Relaxed structures: Pm-3m YPt3(100) on Fm-3m Rh(100)

4 cells of YPt3(100) on 9 of Rh(100), with [001] along [011]; the film is strained by −1.6% and −1.6% in the plane and +1.6% along its normal. The learned potential PET-MAD placed the film on the substrate, for up to three pairs of terminations. DFT then relaxed up to 6 Å on each side of the interface, with the rest of the substrate held and the rest of the film rigid, and the same atoms of each slab alone.

The interface (36 Pt, 63 Rh and 12 Y atoms), relaxed in r2SCAN+rVV10:
111
Lattice="8.0494 0 0 0 8.0494 0 0 0 38.4" pbc="T T F"
Rh 0.005 2.68 7.186
Rh 2.688 2.68 7.186
Rh 5.371 2.68 7.186
Rh 0.005 5.363 7.186
Rh 2.688 5.363 7.186
Rh 5.371 5.363 7.186
Rh 0.005 8.046 7.186
Rh 2.688 8.046 7.186
Rh 5.371 8.046 7.186
Rh 1.343 1.339 8.995
Rh 4.026 1.339 8.995
Rh 6.71 1.339 8.995
Rh 1.343 4.022 8.995
Rh 4.026 4.022 8.995
Rh 6.71 4.022 8.995
Rh 1.343 6.706 8.995
Rh 4.026 6.706 8.995
Rh 6.71 6.706 8.995
Rh 0.001 0 10.888
Rh 2.684 0 10.888
Rh 5.367 0 10.888
Rh 0.001 2.683 10.888
Rh 2.684 2.683 10.888
Rh 5.367 2.683 10.888
Rh 0.001 5.366 10.888
Rh 2.684 5.366 10.888
Rh 5.367 5.366 10.888
Rh 1.342 1.342 12.782
Rh 4.025 1.342 12.782
Rh 6.708 1.342 12.782
Rh 1.342 4.025 12.782
Rh 4.025 4.025 12.782
Rh 6.708 4.025 12.782
Rh 1.342 6.708 12.782
Rh 4.025 6.708 12.782
Rh 6.708 6.708 12.782
Rh 0.001 2.684 14.694
Rh 2.683 2.689 14.689
Rh 5.364 2.684 14.694
Rh 0.006 5.366 14.689
Rh 2.683 5.366 14.704
Rh 5.36 5.366 14.689
Rh 0.002 8.047 14.694
Rh 2.683 8.043 14.689
Rh 5.364 8.047 14.694
Rh 1.332 1.341 16.578
Rh 4.034 1.341 16.577
Rh 6.708 1.341 16.585
Rh 1.343 4.026 16.595
Rh 4.023 4.026 16.595
Rh 6.708 4.015 16.578
Rh 1.343 6.705 16.595
Rh 4.023 6.705 16.595
Rh 6.708 6.716 16.577
Rh 2.683 2.687 18.402
Rh 0.005 5.366 18.402
Rh 5.361 5.365 18.402
Rh 2.683 8.044 18.402
Rh 5.372 0.005 18.484
Rh 8.043 0.005 18.485
Rh 5.372 2.676 18.485
Rh 8.043 2.676 18.485
Rh 2.683 5.365 18.62
Pt 1.282 1.34 20.39
Pt 4.084 1.34 20.39
Pt 6.707 3.964 20.39
Pt 6.707 6.766 20.39
Pt 6.707 1.34 20.645
Pt 2.682 3.533 20.848
Pt 0.85 5.365 20.849
Pt 4.514 5.365 20.848
Pt 2.682 7.197 20.848
Y 0.485 3.167 22.635
Y 4.88 3.167 22.635
Y 0.485 7.562 22.635
Y 4.879 7.561 22.635
Pt 2.683 1.34 22.797
Pt 6.707 5.364 22.797
Pt 2.683 5.364 22.896
Pt 0.647 1.34 24.817
Pt 4.718 1.34 24.817
Pt 2.683 3.332 24.758
Pt 6.707 3.329 24.817
Pt 0.65 5.364 24.758
Pt 4.715 5.364 24.758
Pt 2.683 7.397 24.758
Pt 6.707 7.4 24.817
Pt 2.683 1.341 26.852
Pt 6.707 1.341 26.852
Y 0.67 3.351 26.878
Y 4.695 3.351 26.878
Pt 2.683 5.365 26.852
Pt 6.707 5.365 26.852
Y 0.67 7.376 26.878
Y 4.695 7.376 26.878
Pt 0.67 1.34 28.968
Pt 4.695 1.34 28.968
Pt 2.681 3.353 28.969
Pt 6.706 3.353 28.969
Pt 0.67 5.364 28.968
Pt 4.695 5.364 28.968
Pt 2.681 7.378 28.969
Pt 6.706 7.378 28.969
Pt 2.681 1.338 30.896
Pt 6.705 1.338 30.896
Pt 2.681 5.363 30.896
Pt 6.705 5.363 30.896
Y 0.668 3.351 31.231
Y 4.693 3.351 31.231
Y 0.668 7.376 31.231
Y 4.693 7.376 31.231

The strained slab of Pm-3m YPt3(100) alone (36 Pt and 12 Y atoms), relaxed in r2SCAN+rVV10:
48
Lattice="8.0494 0 0 0 8.0494 0 0 0 24" pbc="T T F"
Pt 1.204 1.335 6.637
Pt 4.16 1.335 6.636
Pt 6.71 3.881 6.637
Pt 6.71 6.837 6.636
Pt 6.707 1.334 6.791
Pt 2.684 3.504 6.893
Pt 0.83 5.359 6.893
Pt 4.54 5.359 6.893
Pt 2.684 7.214 6.893
Y 0.544 3.22 8.791
Y 4.824 3.22 8.791
Y 0.544 7.499 8.791
Y 4.824 7.5 8.79
Pt 2.684 1.335 8.949
Pt 6.708 5.36 8.948
Pt 2.684 5.36 8.983
Pt 0.655 1.335 10.948
Pt 4.713 1.335 10.948
Pt 2.684 3.344 10.925
Pt 6.709 3.331 10.948
Pt 0.667 5.36 10.925
Pt 4.701 5.36 10.925
Pt 2.684 7.377 10.925
Pt 6.709 7.389 10.948
Pt 2.684 1.336 12.994
Pt 6.709 1.336 12.994
Y 0.672 3.347 13.021
Y 4.697 3.347 13.021
Pt 2.684 5.361 12.994
Pt 6.709 5.361 12.994
Y 0.672 7.372 13.021
Y 4.697 7.372 13.021
Pt 0.672 1.335 15.11
Pt 4.697 1.335 15.11
Pt 2.683 3.348 15.111
Pt 6.707 3.348 15.111
Pt 0.672 5.36 15.11
Pt 4.697 5.36 15.11
Pt 2.683 7.373 15.111
Pt 6.707 7.373 15.111
Pt 2.682 1.334 17.038
Pt 6.707 1.334 17.038
Pt 2.682 5.359 17.038
Pt 6.707 5.359 17.038
Y 0.67 3.347 17.373
Y 4.694 3.347 17.373
Y 0.67 7.371 17.373
Y 4.694 7.371 17.373

The interface (36 Pt, 63 Rh and 12 Y atoms), relaxed in r2SCAN+rVV10:
111
Lattice="8.0494 0 0 0 8.0494 0 0 0 38.4" pbc="T T F"
Rh 0.005 2.68 7.25
Rh 2.688 2.68 7.25
Rh 5.371 2.68 7.25
Rh 0.005 5.363 7.25
Rh 2.688 5.363 7.25
Rh 5.371 5.363 7.25
Rh 0.005 8.046 7.25
Rh 2.688 8.046 7.25
Rh 5.371 8.046 7.25
Rh 1.343 1.339 9.058
Rh 4.026 1.339 9.058
Rh 6.71 1.339 9.058
Rh 1.343 4.022 9.058
Rh 4.026 4.022 9.058
Rh 6.71 4.022 9.058
Rh 1.343 6.706 9.058
Rh 4.026 6.706 9.058
Rh 6.71 6.706 9.058
Rh 0.001 0 10.952
Rh 2.684 0 10.952
Rh 5.367 0 10.952
Rh 0.001 2.683 10.952
Rh 2.684 2.683 10.952
Rh 5.367 2.683 10.952
Rh 0.001 5.366 10.952
Rh 2.684 5.366 10.952
Rh 5.367 5.366 10.952
Rh 1.342 1.342 12.846
Rh 4.025 1.342 12.846
Rh 6.708 1.342 12.846
Rh 1.342 4.025 12.846
Rh 4.025 4.025 12.846
Rh 6.708 4.025 12.846
Rh 1.342 6.708 12.846
Rh 4.025 6.708 12.846
Rh 6.708 6.708 12.846
Rh 2.668 2.698 14.75
Rh 5.381 2.698 14.749
Rh 2.667 8.034 14.75
Rh 5.381 8.034 14.75
Rh 0 2.696 14.761
Rh 0 5.366 14.755
Rh 2.669 5.366 14.761
Rh 5.379 5.366 14.761
Rh 0 8.036 14.761
Rh 4.024 1.341 16.54
Rh 1.326 1.341 16.642
Rh 6.723 1.341 16.641
Rh 4.024 4.04 16.642
Rh 4.024 6.692 16.641
Rh 1.333 4.032 16.711
Rh 6.715 4.032 16.71
Rh 1.333 6.7 16.711
Rh 6.715 6.7 16.711
Rh 2.72 0.037 18.425
Rh 5.328 0.037 18.423
Rh 2.72 2.646 18.425
Rh 5.328 2.645 18.423
Rh 8.047 0.017 18.579
Rh 8.048 2.666 18.579
Rh 0 5.366 18.585
Rh 2.699 5.366 18.578
Rh 5.348 5.366 18.581
Pt 4.014 1.341 20.664
Pt 8.039 1.341 20.928
Y 1.965 3.391 20.882
Y 6.063 3.389 20.884
Pt 4.015 5.366 20.928
Y 1.965 7.341 20.882
Y 6.063 7.343 20.884
Pt 8.037 5.366 21.111
Pt 2.024 1.341 22.942
Pt 6.003 1.341 22.943
Pt 4.013 3.331 22.942
Pt 4.013 7.401 22.943
Pt 8.039 3.329 23.01
Pt 2.026 5.366 23.01
Pt 6.001 5.366 23.011
Pt 8.039 7.403 23.01
Pt 4.013 1.341 25.018
Pt 8.038 1.341 25.041
Y 2.01 3.344 25.041
Y 6.017 3.344 25.042
Pt 4.013 5.366 25.041
Y 2.01 7.387 25.042
Y 6.017 7.387 25.042
Pt 8.038 5.366 25.053
Pt 2.001 1.342 27.099
Pt 6.026 1.342 27.099
Pt 4.013 3.353 27.099
Pt 8.038 3.353 27.099
Pt 2.001 5.367 27.099
Pt 6.026 5.367 27.099
Pt 4.013 7.377 27.099
Pt 8.038 7.377 27.099
Pt 4.013 1.343 29.158
Pt 8.038 1.343 29.158
Y 2.002 3.354 29.182
Y 6.026 3.354 29.182
Pt 4.013 5.367 29.158
Pt 8.038 5.367 29.158
Y 2.002 7.379 29.182
Y 6.026 7.379 29.182
Pt 2 1.342 31.173
Pt 6.024 1.342 31.173
Pt 4.013 3.353 31.173
Pt 8.037 3.353 31.173
Pt 2 5.367 31.173
Pt 6.024 5.367 31.173
Pt 4.013 7.378 31.173
Pt 8.037 7.378 31.173

The strained slab of Pm-3m YPt3(100) alone (36 Pt and 12 Y atoms), relaxed in r2SCAN+rVV10:
48
Lattice="8.0494 0 0 0 8.0494 0 0 0 24" pbc="T T F"
Y 1.997 3.353 6.839
Y 6.022 3.353 6.839
Y 1.997 7.377 6.839
Y 6.022 7.377 6.839
Pt 4.01 1.34 7.107
Pt 8.035 1.34 7.109
Pt 4.01 5.365 7.109
Pt 8.034 5.365 7.107
Pt 1.998 1.34 9.033
Pt 6.022 1.34 9.032
Pt 4.01 3.352 9.033
Pt 8.034 3.353 9.032
Pt 1.997 5.365 9.032
Pt 6.022 5.365 9.032
Pt 4.01 7.377 9.032
Pt 8.034 7.377 9.032
Pt 4.01 1.34 11.094
Pt 8.035 1.34 11.094
Y 1.998 3.353 11.108
Y 6.022 3.353 11.108
Pt 4.01 5.365 11.094
Pt 8.035 5.365 11.094
Y 1.998 7.377 11.108
Y 6.022 7.377 11.108
Pt 1.998 1.341 13.173
Pt 6.022 1.341 13.173
Pt 4.01 3.352 13.173
Pt 8.034 3.352 13.173
Pt 1.998 5.365 13.173
Pt 6.022 5.365 13.173
Pt 4.01 7.376 13.173
Pt 8.034 7.376 13.173
Pt 4.01 1.342 15.232
Pt 8.034 1.342 15.232
Pt 4.01 5.366 15.232
Pt 8.034 5.366 15.232
Y 1.998 3.353 15.256
Y 6.023 3.353 15.256
Y 1.998 7.378 15.256
Y 6.023 7.378 15.256
Pt 1.996 1.341 17.247
Pt 6.021 1.341 17.247
Pt 4.009 3.352 17.247
Pt 8.034 3.352 17.247
Pt 1.996 5.366 17.247
Pt 6.021 5.366 17.247
Pt 4.009 7.377 17.247
Pt 8.034 7.377 17.247
